Relaxed structures from a DFT study of an O vacancy holding one H in amorphous In-Ga-Zn oxide (In:Ga:Zn = 1:3:6)

They can include metastable forms and reference structures, such as a clean host or a free molecule. Learned potentials proposed many of the starting structures, and made any amorphous part.

A periodic cell (Ga21In7O84Zn42), relaxed in r2SCAN:
154
Lattice="12.5287 0 0 0 12.5287 0 0 0 12.5287" pbc="T T T"
O 1.477 5.108 0.026
O 4.99 3.986 0.079
Zn 9.2 4.341 0.123
O 10.281 6.014 0.125
Zn 11.683 1.84 0.276
O 4.658 12.005 0.257
In 8.473 8.846 0.581
Ga 9.487 12.156 0.639
O 6.686 1.799 0.95
O 7.293 5.125 0.924
O 10.539 3.224 0.973
O 6.649 9.745 1.047
O 3.212 9.477 1.176
Zn 4.965 8.661 1.34
O 9.712 10.421 1.311
Ga 6.304 3.564 1.38
O 0.171 10.005 1.517
O 0.237 0.947 1.7
Zn 1.921 2.087 1.655
Zn 1.494 8.474 1.712
Zn 4.979 0.683 1.758
O 0.029 6.526 1.847
Zn 1.147 11.723 1.807
Ga 1.347 5.23 1.926
O 2.927 6.18 1.889
O 9.428 0.646 2.138
Zn 10.672 6.744 2.125
O 8.758 7.547 2.129
Ga 11.173 10.169 2.526
O 3.321 1.144 2.554
Zn 7.931 5.837 2.625
Ga 10.036 3.427 2.713
O 1.197 3.596 2.669
Zn 7.057 10.738 2.735
Ga 7.772 1.255 2.756
O 8.175 3.129 2.798
O 6.47 12.465 2.758
O 5.317 3.366 2.881
Zn 11.258 0.79 3.013
O 9.883 5.237 3.136
O 5.043 7.933 3.106
Ga 3.504 6.99 3.418
O 10.979 8.55 3.366
O 1.984 8.091 3.633
O 1.937 11.417 3.645
O 11.375 11.545 3.713
Zn 9.067 8.508 3.878
O 11.042 2.485 3.966
Ga 2.738 0.504 4.132
O 7.575 9.663 4.132
Ga 5.306 4.547 4.191
O 6.963 5.429 4.251
Zn 0.094 8.04 4.445
Zn 5.782 8.98 4.512
Zn 2.544 9.761 4.539
O 7.88 1.38 4.667
In 0.622 3.121 4.654
O 4.109 5.79 4.681
Zn 7.693 3.38 4.763
O 1.192 1.155 4.917
Zn 10.028 5.663 5.03
Zn 0.323 11.685 4.965
O 4.281 9.965 5.326
O 4.099 0.515 5.365
O 1.576 4.881 5.407
O 11.7 6.662 5.427
O 8.989 7.352 5.438
O 0.745 9.627 5.473
O 5.753 3.383 5.702
Zn 7.137 6.716 5.697
Zn 10.374 2.577 5.94
O 9.097 4.113 5.87
Ga 8.086 0.273 6.089
Ga 5.171 1.706 6.218
O 11.905 3.703 6.286
Zn 3.057 5.686 6.336
Ga 0.114 5.41 6.406
O 6.35 8.404 6.355
O 8.741 11.123 6.431
Zn 4.762 11.534 6.376
Zn 7.931 9.461 6.654
O 6.389 0.419 6.904
O 9.626 1.048 6.88
Zn 10.263 7.733 6.872
Zn 4.502 8.736 7.034
O 12.409 11.726 6.981
O 3.253 7.381 7.128
Ga 0.307 9.853 7.235
Zn 10.424 11.611 7.312
O 7.067 5.823 7.416
Zn 5.736 4.392 7.464
O 11.135 9.285 7.606
O 3.818 4.554 7.816
O 10.482 6.024 7.802
O 4.45 1.88 7.933
In 8.902 4.658 7.9
O 0.701 6.197 7.976
O 4.313 10.643 8.027
Zn 0.733 0.559 8.119
O 1.276 2.487 8.221
O 8.653 8.497 8.267
Ga 3.028 2.92 8.449
O 1.476 9.377 8.525
O 7.051 3.419 8.59
Zn 2.044 7.515 8.598
Zn 9.484 1.538 8.793
Zn 6.192 1.561 8.883
O 10.149 3.312 8.866
In 7.148 7.242 8.989
Ga 11.78 6.088 9.088
O 11.482 0.854 9.17
O 5.447 8.364 9.214
Zn 2.528 10.783 9.22
O 9.801 11.287 9.292
In 12.093 2.946 9.435
Ga 5.239 10.196 9.513
O 1.94 12.52 9.507
Zn 3.941 5.345 9.648
In 10.278 9.194 9.6
O 7.908 1.037 9.749
O 8.415 5.7 9.863
Zn 8.13 11.686 10.043
O 3.231 3.528 10.239
Ga 7.182 4.294 10.222
O 5.814 5.553 10.283
O 2.842 6.763 10.27
O 11.286 7.396 10.302
O 12.277 4.857 10.36
Ga 11.196 12.037 10.392
O 6.584 10.78 10.464
Zn 4.203 8.06 10.693
O 3.743 10.031 10.722
O 11.806 10.34 10.663
O 5.616 1.724 10.801
Zn 9.521 6.71 11.047
O 8.793 8.524 11.138
Zn 1.693 0.667 11.276
O 0.317 2.171 11.27
O 8.034 3.294 11.488
Zn 1.626 3.579 11.484
Ga 7.296 1.558 11.642
Ga 4.274 2.655 11.597
O 10.764 0.243 12.02
Zn 0.475 9.836 12.021
In 12.32 6.342 12.065
O 7.971 12.329 12.129
Zn 5.729 5.764 12.308
O 1.133 7.993 12.287
Zn 6.313 11.25 12.33
O 2.744 1.992 12.38
Zn 2.758 6.727 12.408
O 4.717 7.351 12.418
O 1.667 11.523 12.352
Ga 3.358 10.787 12.451

A periodic cell (Ga21HIn7O83Zn42, charge +1), relaxed in r2SCAN:
154
Lattice="12.5287 0 0 0 12.5287 0 0 0 12.5287" pbc="T T T"
O 4.678 4.37 0.087
O 1.554 5.094 0.105
Zn 11.757 1.721 0.25
Zn 3.389 5.812 0.439
O 6.083 2.014 0.609
In 8.651 8.817 0.563
Ga 9.397 12.183 0.617
O 4.548 10.743 0.812
O 7.082 5.283 0.911
O 10.674 3.13 0.977
O 6.886 9.654 1.134
Ga 6.108 3.755 1.253
Zn 4.985 8.879 1.252
O 9.784 10.464 1.251
O 0.201 10.031 1.52
Zn 1.905 2.077 1.604
O 0.295 0.85 1.668
O 0.036 6.561 1.757
Zn 1.088 8.283 1.802
Zn 1.321 11.681 1.821
Ga 1.2 5.141 2.009
Zn 10.664 6.605 1.986
Zn 5.071 1.202 2.121
O 8.87 7.475 2.088
O 9.509 0.61 2.159
O 2.89 5.814 2.288
Zn 7.972 5.786 2.549
Ga 11.189 10.225 2.527
O 6.583 0.07 2.579
O 3.266 1.089 2.56
O 8.168 3.035 2.737
Ga 10.042 3.354 2.667
O 1.007 3.481 2.653
Zn 7.081 10.81 2.731
O 5.258 3.329 2.818
Zn 11.363 0.769 2.994
Ga 7.972 1.192 2.968
O 4.823 8.144 3.008
O 9.877 5.154 3.062
O 10.999 8.597 3.346
Ga 3.462 7.031 3.517
O 1.919 8.105 3.575
O 1.983 11.307 3.657
Zn 9.085 8.504 3.839
O 11.357 11.553 3.754
O 11.01 2.425 3.978
O 7.589 9.684 4.096
Ga 2.746 0.39 4.152
Ga 5.277 4.525 4.16
O 6.981 5.344 4.168
Zn 5.755 9.031 4.441
Zn 12.527 8.051 4.529
In 0.616 2.981 4.681
Zn 7.708 3.431 4.742
O 4.283 5.903 4.743
Zn 2.536 9.665 4.679
O 7.896 1.395 4.791
O 1.196 1.027 4.943
Zn 10.069 5.626 4.975
Zn 0.309 11.632 4.979
O 11.834 6.399 5.153
O 4.149 0.454 5.334
O 1.706 4.649 5.427
O 9.041 7.301 5.375
O 4.293 9.979 5.373
O 0.692 9.607 5.496
O 5.718 3.366 5.647
Zn 7.169 6.667 5.611
Zn 10.349 2.531 5.94
O 9.133 4.103 5.856
Ga 8.038 0.295 6.232
Ga 5.104 1.717 6.212
O 6.369 8.348 6.207
O 11.935 3.583 6.345
Ga 0.192 5.286 6.3
Zn 3.088 5.693 6.299
O 8.661 11.135 6.528
Zn 4.724 11.502 6.489
O 3.069 7.551 6.712
Zn 7.836 9.474 6.66
O 6.336 0.481 6.982
O 9.571 1.072 6.993
Zn 10.03 7.732 6.989
Zn 4.582 8.617 7.04
O 12.329 11.714 6.99
O 7.109 5.804 7.345
Ga 0.214 9.853 7.252
Zn 5.766 4.397 7.417
Zn 10.364 11.643 7.387
O 11.054 9.257 7.625
O 3.873 4.674 7.82
O 10.5 6.02 7.791
O 0.736 6.18 7.803
O 4.381 1.957 7.904
In 8.925 4.638 7.906
Zn 0.708 0.531 8.11
O 4.36 10.616 8.142
O 1.299 2.463 8.227
Zn 2.076 7.569 8.347
O 8.582 8.475 8.281
Ga 3.013 3.061 8.436
O 7.137 3.41 8.492
O 1.414 9.393 8.501
Zn 6.168 1.614 8.79
Zn 9.39 1.556 8.909
O 10.103 3.317 9.023
Ga 11.895 6.087 8.987
In 7.109 7.144 8.985
O 5.342 8.16 8.977
O 11.421 0.825 9.147
Zn 2.562 10.788 9.071
In 12.083 2.916 9.34
O 9.667 11.263 9.373
O 1.851 12.453 9.514
Zn 3.934 5.557 9.649
In 10.277 9.186 9.63
Ga 5.135 9.836 9.638
O 7.767 0.959 9.803
O 8.383 5.623 9.872
O 2.576 6.781 10.046
Zn 7.924 11.579 10.054
O 3.163 3.679 10.216
Ga 7.085 4.152 10.218
O 11.406 7.374 10.239
O 12.446 4.845 10.27
O 5.825 5.567 10.264
Ga 11.103 12.039 10.387
O 5.741 2.452 10.601
O 6.446 10.594 10.6
O 3.556 9.901 10.7
O 11.771 10.372 10.695
Zn 9.62 6.601 10.95
O 8.899 8.416 11.132
Zn 1.698 0.765 11.21
O 0.302 2.19 11.223
H 4.266 0.028 11.253
Zn 1.516 3.699 11.329
Zn 3.004 8.118 11.306
O 8.106 3.29 11.536
Ga 7.201 1.621 11.615
Ga 4.242 2.868 11.592
In 0.041 6.435 11.897
Ga 3.55 11.338 11.948
O 10.621 0.306 11.967
Zn 0.514 10.016 12.033
Zn 5.874 6.101 12.147
O 7.775 12.404 12.247
Zn 9.6 4.158 12.328
O 1.276 8.183 12.325
O 2.777 2.056 12.354
O 1.772 11.585 12.382
O 10.496 5.891 12.505
O 4.479 7.413 12.522
Zn 6.276 11.122 12.495

A periodic cell (Ga21HIn7O83Zn42, charge +1), relaxed in HSE06:
154
Lattice="12.5287 0 0 0 12.5287 0 0 0 12.5287" pbc="T T T"
O 4.666 4.368 0.077
O 1.537 5.093 0.101
Zn 11.755 1.712 0.247
Zn 3.378 5.803 0.441
O 6.087 2.029 0.611
In 8.669 8.833 0.577
Ga 9.388 12.194 0.621
O 4.557 10.728 0.805
O 7.056 5.289 0.918
O 10.663 3.117 0.981
O 6.896 9.654 1.108
Ga 6.087 3.765 1.245
Zn 4.997 8.866 1.252
O 9.777 10.48 1.264
O 0.188 10.029 1.52
Zn 1.916 2.075 1.615
O 0.302 0.855 1.663
O 0.02 6.551 1.75
Zn 1.062 8.273 1.798
Zn 1.305 11.677 1.821
Ga 1.189 5.142 2
Zn 10.647 6.565 1.952
Zn 5.088 1.221 2.138
O 8.88 7.473 2.072
O 9.509 0.614 2.16
O 2.865 5.832 2.277
Zn 7.962 5.788 2.546
Ga 11.185 10.237 2.533
O 6.591 0.081 2.602
O 3.28 1.107 2.576
Ga 10.036 3.348 2.668
O 1.011 3.49 2.655
Zn 7.082 10.812 2.703
O 8.173 3.029 2.756
O 5.256 3.348 2.815
Zn 11.369 0.778 2.991
Ga 7.983 1.19 2.985
O 4.813 8.149 3.011
O 9.868 5.147 3.062
O 10.994 8.625 3.361
Ga 3.454 7.034 3.506
O 1.915 8.108 3.568
O 1.985 11.326 3.658
O 11.371 11.567 3.748
Zn 9.084 8.503 3.838
O 11.012 2.43 3.97
O 7.578 9.68 4.065
Ga 2.744 0.405 4.154
Ga 5.282 4.528 4.164
O 6.977 5.35 4.173
Zn 5.755 9.037 4.444
Zn 12.518 8.066 4.532
In 0.619 2.991 4.673
Zn 7.712 3.434 4.748
O 4.263 5.891 4.719
Zn 2.532 9.676 4.655
O 7.914 1.393 4.803
O 1.198 1.047 4.933
Zn 10.069 5.628 4.973
Zn 0.31 11.639 4.984
O 11.824 6.422 5.184
O 4.134 0.462 5.351
O 1.696 4.652 5.422
O 9.047 7.309 5.382
O 4.286 9.975 5.372
O 0.696 9.619 5.502
O 5.715 3.359 5.641
Zn 7.185 6.668 5.624
Zn 10.35 2.532 5.932
O 9.133 4.104 5.869
Ga 8.039 0.297 6.242
Ga 5.103 1.715 6.218
O 6.376 8.351 6.206
O 11.936 3.593 6.311
Ga 0.191 5.289 6.297
Zn 3.092 5.682 6.293
O 8.651 11.136 6.527
Zn 4.701 11.498 6.484
O 3.088 7.529 6.737
Zn 7.849 9.463 6.686
O 6.34 0.494 6.983
O 9.572 1.07 6.998
Zn 10.051 7.716 6.997
Zn 4.588 8.614 7.037
O 12.325 11.716 6.996
O 7.113 5.791 7.349
Ga 0.212 9.861 7.253
Zn 5.77 4.381 7.416
Zn 10.356 11.645 7.384
O 11.062 9.251 7.635
O 3.874 4.656 7.814
O 10.495 6.007 7.807
O 0.728 6.169 7.806
O 4.378 1.961 7.903
In 8.93 4.632 7.911
Zn 0.702 0.531 8.128
O 4.366 10.609 8.14
O 1.286 2.471 8.238
Zn 2.062 7.569 8.345
O 8.595 8.461 8.292
Ga 3.005 3.055 8.433
O 7.143 3.412 8.501
O 1.414 9.4 8.491
Zn 6.168 1.616 8.797
Zn 9.396 1.564 8.907
O 10.119 3.32 9.018
Ga 11.894 6.074 8.989
In 7.118 7.135 8.964
O 5.379 8.167 8.982
Zn 2.571 10.783 9.073
O 11.421 0.825 9.167
In 12.084 2.907 9.364
O 9.669 11.254 9.375
O 1.868 12.454 9.509
Zn 3.933 5.546 9.633
In 10.293 9.187 9.632
Ga 5.137 9.834 9.634
O 7.775 0.97 9.81
O 8.379 5.633 9.872
O 2.59 6.779 10.039
Zn 7.927 11.595 10.048
O 3.163 3.667 10.21
Ga 7.093 4.16 10.216
O 11.415 7.367 10.233
O 12.443 4.838 10.27
O 5.827 5.557 10.261
Ga 11.092 12.032 10.391
O 5.738 2.436 10.607
O 6.443 10.612 10.578
O 3.563 9.892 10.697
O 11.768 10.373 10.694
Zn 9.622 6.622 10.942
Zn 1.715 0.757 11.21
O 0.307 2.184 11.228
O 8.946 8.442 11.159
H 4.253 0.017 11.262
Zn 1.525 3.69 11.334
Zn 2.997 8.111 11.304
O 8.1 3.296 11.531
Ga 7.198 1.629 11.618
Ga 4.242 2.866 11.583
In 0.037 6.427 11.886
O 10.618 0.294 11.971
Zn 0.507 10.009 12.035
Ga 3.546 11.315 11.956
Zn 5.858 6.098 12.137
Zn 9.616 4.138 12.313
O 1.258 8.168 12.317
O 7.771 12.418 12.255
O 2.78 2.062 12.351
O 1.774 11.569 12.383
O 10.502 5.875 12.48
O 4.468 7.405 12.525
Zn 6.275 11.114 12.468

A periodic cell (Ga21HIn7O83Zn42, charge +1), relaxed in r2SCAN:
154
Lattice="12.5287 0 0 0 12.5287 0 0 0 12.5287" pbc="T T T"
Zn 9.278 4.326 0.005
O 10.381 5.977 0.044
O 1.562 5.107 0.097
Zn 11.68 1.818 0.244
O 4.663 6.886 0.261
O 4.62 11.885 0.25
In 8.489 8.866 0.527
O 3.261 9.212 0.644
Ga 9.423 12.177 0.604
O 7.457 5.147 0.816
O 6.592 1.805 0.923
O 10.5 3.172 0.94
O 6.633 9.66 1.043
Zn 4.06 5.168 1.22
Ga 6.5 3.588 1.347
Zn 4.983 8.556 1.324
O 9.708 10.446 1.254
O 0.178 9.996 1.422
O 0.268 0.895 1.621
Zn 1.361 8.385 1.636
Zn 4.908 0.616 1.668
Zn 1.896 2.071 1.665
Zn 1.221 11.676 1.699
O 0.043 6.65 1.772
Ga 1.196 5.223 1.945
Zn 10.667 6.755 2.037
O 9.386 0.659 2.117
O 8.802 7.567 2.077
O 2.817 5.959 2.364
Ga 11.184 10.197 2.448
O 5.177 4.091 2.549
O 3.427 1.372 2.615
O 1.012 3.559 2.623
Zn 7.97 5.88 2.583
Ga 7.726 1.2 2.746
O 8.043 3.134 2.726
Ga 9.975 3.405 2.665
Zn 6.995 10.692 2.716
O 6.417 12.429 2.703
Zn 11.271 0.804 2.942
O 9.897 5.22 3.063
O 4.875 8.093 3.166
O 10.984 8.603 3.328
O 2.038 11.444 3.509
O 1.924 8.232 3.574
O 11.405 11.567 3.631
Ga 3.413 7.106 3.662
Zn 9.083 8.544 3.849
O 10.962 2.46 3.925
Ga 2.775 0.523 4.08
O 7.557 9.643 4.115
Ga 5.341 4.739 4.207
O 7.047 5.482 4.231
Zn 0.069 8.17 4.454
O 7.796 1.414 4.634
In 0.623 3.116 4.644
Zn 5.747 9.048 4.573
Zn 2.57 9.846 4.579
O 1.181 1.136 4.832
Zn 7.692 3.415 4.756
O 4.258 5.993 4.881
Zn 0.323 11.753 4.901
Zn 10.091 5.684 4.957
O 11.773 6.67 5.331
O 4.047 0.52 5.403
O 1.651 4.84 5.424
O 9.043 7.349 5.386
O 4.285 10.06 5.402
O 0.745 9.767 5.459
O 5.712 3.422 5.574
Zn 7.185 6.779 5.693
O 9.114 4.149 5.812
Zn 10.365 2.597 5.894
Ga 8.027 0.338 6.084
Ga 5.108 1.764 6.17
O 11.891 3.75 6.209
Ga 0.16 5.441 6.35
Zn 3.054 5.757 6.407
O 6.362 8.431 6.381
O 8.686 11.193 6.419
Zn 4.744 11.582 6.51
Zn 7.9 9.533 6.688
O 3.102 7.611 6.839
Zn 10.242 7.769 6.848
O 6.338 0.508 6.909
O 9.556 1.127 6.869
O 12.331 11.832 6.949
Zn 4.544 8.777 7.141
Ga 0.254 9.987 7.218
Zn 10.361 11.713 7.309
Zn 5.732 4.41 7.423
O 7.069 5.84 7.388
O 11.121 9.312 7.574
O 10.562 6.038 7.721
In 8.94 4.729 7.828
O 4.413 2.01 7.882
O 3.83 4.66 7.857
O 0.771 6.246 7.925
Zn 0.679 0.627 8.106
O 1.232 2.567 8.193
O 8.636 8.489 8.238
O 4.363 10.645 8.17
Ga 2.98 3.017 8.428
Zn 2 7.719 8.376
O 7.074 3.392 8.488
O 1.432 9.556 8.53
Zn 6.152 1.56 8.82
Zn 9.401 1.603 8.793
O 10.107 3.367 8.897
Ga 11.84 6.133 9.027
In 7.08 7.288 8.969
O 11.414 0.892 9.15
Zn 2.61 10.949 9.08
O 5.266 8.265 9.19
O 9.69 11.305 9.256
In 12.058 2.971 9.434
O 1.95 0.108 9.453
In 10.245 9.215 9.563
O 7.845 0.981 9.716
Zn 3.983 5.357 9.731
H 4.044 7.586 9.69
O 8.438 5.715 9.805
Ga 4.917 9.985 9.872
Zn 7.933 11.599 9.915
O 3.174 7.108 9.991
Ga 7.269 4.249 10.108
O 3.202 3.598 10.245
O 5.887 5.525 10.203
O 11.307 7.419 10.23
O 12.387 4.896 10.297
Ga 11.064 12.072 10.355
O 6.526 10.548 10.473
O 11.719 10.393 10.624
O 5.574 1.717 10.747
Zn 9.577 6.697 10.989
O 8.792 8.479 11.1
O 0.313 2.185 11.25
Zn 1.684 0.675 11.262
O 8.014 3.254 11.448
Zn 1.594 3.599 11.521
Ga 7.247 1.517 11.594
Ga 4.259 2.653 11.553
Zn 3.016 7.621 11.922
Zn 0.446 9.896 11.919
O 10.686 0.288 11.986
In 12.418 6.326 11.984
Ga 3.436 10.692 12.028
Zn 6.068 5.832 12.105
O 1.101 8.033 12.112
O 7.89 12.312 12.116
O 1.739 11.476 12.244
Zn 6.296 11.162 12.308
O 2.754 2.003 12.382
O 5.045 4.018 12.514

A periodic cell (Ga21HIn7O83Zn42, charge +1), relaxed in HSE06:
154
Lattice="12.5287 0 0 0 12.5287 0 0 0 12.5287" pbc="T T T"
Zn 9.277 4.313 0.003
O 10.383 5.965 0.023
O 1.504 5.083 0.095
Zn 11.675 1.813 0.239
O 4.635 11.891 0.236
O 4.669 6.879 0.267
In 8.508 8.881 0.542
O 3.292 9.223 0.602
Ga 9.416 12.188 0.605
O 7.453 5.132 0.818
O 6.591 1.812 0.915
O 10.492 3.165 0.948
O 6.652 9.661 1.029
Zn 4.075 5.179 1.237
Ga 6.492 3.583 1.347
Zn 4.99 8.558 1.314
O 9.7 10.463 1.272
O 0.166 9.999 1.426
O 0.27 0.899 1.617
Zn 4.922 0.608 1.668
Zn 1.901 2.071 1.669
Zn 1.288 8.348 1.651
Zn 1.216 11.674 1.7
O 0.022 6.631 1.777
Ga 1.182 5.212 1.937
Zn 10.649 6.727 2.02
O 9.386 0.664 2.116
O 8.804 7.562 2.066
O 2.793 5.972 2.336
Ga 11.179 10.209 2.457
O 3.426 1.352 2.61
O 1.026 3.561 2.641
O 5.181 4.096 2.552
Zn 7.967 5.872 2.58
O 8.038 3.127 2.734
Ga 9.966 3.399 2.668
Zn 7.012 10.7 2.696
O 6.435 12.439 2.707
Ga 7.738 1.202 2.765
Zn 11.275 0.81 2.939
O 9.885 5.21 3.069
O 4.858 8.105 3.158
O 10.981 8.62 3.332
O 2.03 11.453 3.521
Ga 3.403 7.109 3.632
O 1.912 8.228 3.572
O 11.409 11.576 3.632
Zn 9.081 8.538 3.847
O 10.956 2.462 3.921
Ga 2.771 0.528 4.082
O 7.551 9.639 4.092
Ga 5.338 4.742 4.208
O 7.037 5.485 4.232
Zn 0.054 8.178 4.469
O 7.81 1.416 4.646
In 0.631 3.118 4.649
Zn 5.745 9.053 4.566
Zn 2.561 9.845 4.568
O 1.185 1.15 4.831
Zn 7.688 3.419 4.761
O 4.231 5.986 4.845
Zn 0.324 11.752 4.907
Zn 10.097 5.68 4.964
O 11.781 6.66 5.336
O 4.037 0.532 5.406
O 1.657 4.816 5.444
O 9.054 7.353 5.391
O 4.279 10.06 5.394
O 0.742 9.767 5.473
O 5.703 3.42 5.568
Zn 7.205 6.775 5.7
O 9.107 4.149 5.826
Zn 10.36 2.597 5.883
Ga 8.024 0.343 6.096
Ga 5.102 1.767 6.172
O 11.889 3.754 6.187
Ga 0.169 5.434 6.348
Zn 3.066 5.754 6.399
O 6.369 8.43 6.37
O 8.672 11.198 6.427
Zn 4.723 11.584 6.501
Zn 7.904 9.529 6.71
O 6.334 0.521 6.905
O 9.553 1.129 6.876
O 3.122 7.595 6.86
Zn 10.243 7.759 6.868
O 12.326 11.83 6.955
Zn 4.551 8.78 7.128
Ga 0.248 9.993 7.226
Zn 10.353 11.723 7.314
Zn 5.739 4.398 7.421
O 7.078 5.831 7.391
O 11.124 9.305 7.588
O 10.555 6.029 7.728
In 8.945 4.724 7.834
O 4.408 2.024 7.876
O 3.838 4.658 7.857
O 0.762 6.249 7.919
Zn 0.679 0.623 8.123
O 1.229 2.572 8.212
O 4.37 10.639 8.161
O 8.638 8.485 8.258
Ga 2.976 3.026 8.427
Zn 1.999 7.72 8.372
O 7.084 3.395 8.486
O 1.433 9.557 8.522
Zn 6.148 1.567 8.821
Zn 9.402 1.611 8.797
O 10.115 3.371 8.899
In 7.081 7.277 8.947
Ga 11.839 6.128 9.02
Zn 2.62 10.93 9.107
O 11.412 0.891 9.163
O 5.291 8.259 9.195
O 9.699 11.298 9.265
In 12.054 2.965 9.441
O 1.955 0.096 9.453
In 10.261 9.219 9.571
O 7.842 0.989 9.719
Zn 3.989 5.364 9.721
H 4.044 7.589 9.698
O 8.431 5.725 9.804
Ga 4.942 9.983 9.849
Zn 7.945 11.614 9.923
O 3.184 7.117 9.997
Ga 7.274 4.252 10.102
O 3.203 3.605 10.239
O 5.891 5.511 10.203
O 11.315 7.414 10.22
O 12.38 4.892 10.283
Ga 11.065 12.067 10.36
O 6.538 10.551 10.459
O 11.727 10.395 10.628
O 5.571 1.73 10.745
Zn 9.581 6.714 10.979
O 8.847 8.507 11.133
O 0.306 2.183 11.245
Zn 1.69 0.676 11.257
O 8.011 3.256 11.437
Ga 4.258 2.664 11.548
Zn 1.597 3.592 11.505
Ga 7.238 1.526 11.593
Zn 3.02 7.643 11.923
Zn 0.454 9.893 11.928
O 10.683 0.276 11.988
In 12.409 6.314 11.972
Ga 3.447 10.709 12.017
Zn 6.059 5.818 12.102
O 1.09 8.015 12.134
O 7.891 12.326 12.116
O 1.748 11.475 12.245
Zn 6.304 11.155 12.291
O 2.753 2.016 12.373
O 5.037 4.015 12.522

A periodic cell (Ga21HIn7O83Zn42, charge +1), relaxed in r2SCAN:
154
Lattice="12.5287 0 0 0 12.5287 0 0 0 12.5287" pbc="T T T"
Zn 9.293 4.378 0.02
O 10.44 6.002 0.046
O 1.697 11.503 0.001
O 1.511 5.028 0.148
Zn 11.64 1.895 0.168
O 4.656 6.875 0.248
In 8.454 8.847 0.508
O 4.593 11.902 0.592
Ga 9.398 12.148 0.605
O 7.471 5.185 0.804
O 6.63 1.832 0.899
O 3.237 9.143 0.879
O 10.474 3.195 0.965
O 6.588 9.665 0.974
Ga 3.139 10.951 1.041
Zn 4.056 5.142 1.216
Ga 6.544 3.616 1.334
Zn 5.03 8.445 1.347
O 9.644 10.424 1.295
O 0.103 9.901 1.462
O 0.202 1.064 1.606
Zn 1.902 2.137 1.608
Zn 5.045 0.873 1.732
Zn 1.317 8.283 1.655
O 0.036 6.632 1.822
Zn 0.709 11.766 1.807
Ga 1.177 5.199 1.987
Zn 10.655 6.739 2.01
O 9.399 0.621 2.121
O 8.782 7.574 2.067
O 2.822 5.909 2.381
O 5.222 4.099 2.542
Ga 11.109 10.116 2.465
O 3.482 1.574 2.584
Zn 7.938 5.892 2.595
Zn 6.972 10.77 2.605
O 8.057 3.137 2.744
O 1.002 3.538 2.66
Ga 9.986 3.455 2.695
Ga 7.813 1.22 2.843
O 6.459 12.524 2.801
Zn 11.214 0.888 2.901
O 2.493 11.375 2.902
O 9.863 5.256 3.071
O 4.905 8.03 3.197
O 10.915 8.594 3.422
O 11.642 11.611 3.431
O 1.893 8.136 3.591
Ga 3.426 7.053 3.676
Zn 8.992 8.537 3.85
Ga 2.898 0.476 3.881
O 10.973 2.484 3.944
O 7.513 9.711 4.024
Ga 5.35 4.688 4.225
O 7.051 5.466 4.253
Zn 2.447 9.86 4.308
Zn 0.041 8.094 4.453
Zn 5.726 9.166 4.504
O 1.249 0.93 4.63
In 0.678 2.981 4.642
O 7.998 1.435 4.69
Zn 7.711 3.425 4.796
O 4.277 5.955 4.905
Zn 10.072 5.718 4.974
Zn 0.17 11.828 5.051
O 4.18 0.474 5.212
O 11.826 6.529 5.255
O 0.695 9.845 5.323
O 4.103 10.006 5.255
O 1.711 4.689 5.406
O 8.997 7.371 5.401
O 5.746 3.359 5.565
Zn 7.127 6.786 5.696
O 9.183 4.131 5.803
Zn 10.396 2.555 5.923
Ga 8.099 0.343 6.144
Ga 5.175 1.654 6.173
O 11.994 3.589 6.263
Ga 0.207 5.321 6.3
O 6.288 8.466 6.33
Zn 3.06 5.647 6.412
O 8.698 11.157 6.423
Zn 3.811 11.515 6.421
Zn 7.841 9.536 6.688
Zn 4.382 8.677 6.823
O 9.658 1.065 6.921
O 2.993 7.491 6.853
Zn 10.126 7.782 6.917
O 6.51 0.664 7.002
O 12.287 11.784 6.994
Ga 0.272 9.918 7.142
H 2.353 11.85 7.083
Zn 5.79 4.341 7.426
O 7.124 5.794 7.364
Zn 10.348 11.628 7.382
O 11.113 9.309 7.541
O 10.52 6.051 7.715
In 8.983 4.648 7.826
O 4.42 1.931 7.856
O 3.912 4.635 7.863
O 0.768 6.13 7.866
O 4.353 10.364 8.074
Zn 0.771 0.511 8.199
O 1.336 2.441 8.232
O 8.62 8.516 8.247
Ga 3.061 3.009 8.439
O 1.413 9.438 8.447
O 7.167 3.358 8.48
Zn 2.053 7.592 8.521
Zn 6.236 1.517 8.814
Zn 9.496 1.567 8.834
Zn 2.556 10.94 8.751
O 10.204 3.331 8.87
Ga 11.856 6.078 8.977
In 7.224 7.129 9.004
O 11.473 0.842 9.187
Ga 5.472 9.803 9.346
O 9.72 11.256 9.34
In 12.152 2.926 9.404
O 5.527 8.07 9.537
In 10.329 9.196 9.578
Zn 3.998 5.528 9.689
O 1.863 12.396 9.661
O 7.952 1.004 9.802
O 8.523 5.626 9.845
Ga 7.31 4.172 10.126
O 2.809 6.888 10.13
Zn 8.027 11.629 10.08
O 3.246 3.612 10.231
O 5.926 5.414 10.177
O 11.347 7.389 10.186
O 12.383 4.865 10.282
O 6.287 10.958 10.383
Ga 11.148 12.043 10.402
O 5.626 1.731 10.729
O 11.781 10.364 10.682
Zn 9.637 6.697 10.99
O 8.813 8.482 11.083
O 0.363 2.162 11.251
Zn 1.782 0.606 11.388
Ga 4.299 2.688 11.508
O 8.064 3.244 11.495
Zn 1.643 3.603 11.463
Ga 7.284 1.515 11.605
In 12.497 6.311 11.933
Zn 3.036 7.629 11.858
O 10.671 0.271 12.009
Zn 0.553 9.909 11.961
Zn 6.043 5.825 12.051
O 1.118 8.043 12.175
O 7.832 12.238 12.153
Zn 6.105 11.175 12.293
O 2.821 2 12.373
O 5.071 4.021 12.523
